Relaxed structures: Ge/Si0.03125Ge0.96875 on Si(001)

Each layer is strained to the substrate's lattice, and an alloy is one quasirandom cell.

A superlattice of the two layers (Ge94Si2), relaxed in r2SCAN:
96
Lattice="7.682 0 0 0 7.682 0 0 0 34.8245" pbc="T T T"
Ge 0 0 0.729
Ge 3.841 0 0.728
Ge 0 3.841 0.726
Ge 3.841 3.841 0.716
Ge 1.921 0 2.18
Ge 5.761 0 2.18
Ge 1.923 3.841 2.175
Ge 5.759 3.841 2.176
Ge 1.921 1.921 3.631
Ge 5.761 1.921 3.631
Ge 1.921 5.761 3.631
Ge 5.761 5.761 3.631
Ge 0 1.921 5.084
Ge 3.841 1.921 5.085
Ge 0 5.761 5.084
Ge 3.841 5.761 5.085
Ge 0 0 6.537
Ge 3.841 0 6.537
Ge 0 3.841 6.538
Ge 3.841 3.841 6.538
Ge 1.921 0 7.991
Ge 5.761 0 7.991
Ge 1.921 3.841 7.991
Ge 5.761 3.841 7.991
Ge 1.921 1.921 9.444
Ge 5.761 1.921 9.444
Ge 1.921 5.761 9.444
Ge 5.761 5.761 9.444
Ge 0 1.921 10.896
Ge 3.841 1.922 10.899
Ge 0 5.761 10.896
Ge 3.841 5.76 10.899
Ge 0 0 12.347
Ge 3.841 0 12.35
Ge 0 3.841 12.35
Ge 3.841 3.841 12.356
Ge 1.919 0 13.801
Ge 5.763 0 13.801
Ge 1.916 3.841 13.808
Ge 5.766 3.841 13.808
Ge 1.915 1.916 15.258
Ge 5.767 1.916 15.258
Ge 1.915 5.766 15.258
Ge 5.767 5.766 15.258
Ge 0 1.894 16.724
Ge 3.841 1.919 16.701
Ge 0 5.788 16.724
Ge 3.841 5.763 16.701
Si 0 0 18.149
Ge 3.841 0 18.152
Ge 0 3.841 18.152
Ge 3.841 3.841 18.151
Ge 1.891 0 19.575
Ge 5.791 0 19.575
Ge 1.921 3.841 19.603
Ge 5.761 3.841 19.603
Ge 1.917 1.914 21.044
Ge 5.765 1.914 21.044
Ge 1.917 5.768 21.044
Ge 5.765 5.768 21.044
Ge 0 1.92 22.499
Ge 3.841 1.917 22.495
Ge 0 5.762 22.499
Ge 3.841 5.765 22.495
Ge 0 3.841 23.95
Ge 0 0 23.951
Ge 3.841 0 23.952
Ge 3.841 3.841 23.951
Ge 1.92 0 25.403
Ge 5.762 0 25.403
Ge 1.916 3.841 25.407
Ge 5.766 3.841 25.407
Ge 1.915 1.917 26.858
Ge 5.767 1.917 26.858
Ge 1.915 5.765 26.858
Ge 5.767 5.765 26.858
Ge 0 1.893 28.325
Ge 3.841 1.92 28.3
Ge 0 5.789 28.325
Ge 3.841 5.762 28.3
Si 0 0 29.75
Ge 3.841 0 29.75
Ge 0 3.841 29.75
Ge 3.841 3.841 29.751
Ge 1.893 0 31.176
Ge 5.789 0 31.176
Ge 1.92 3.841 31.202
Ge 5.762 3.841 31.202
Ge 1.916 1.914 32.644
Ge 5.766 1.914 32.644
Ge 1.916 5.768 32.644
Ge 5.766 5.768 32.644
Ge 0 1.92 34.101
Ge 3.841 1.914 34.092
Ge 0 5.762 34.101
Ge 3.841 5.768 34.092
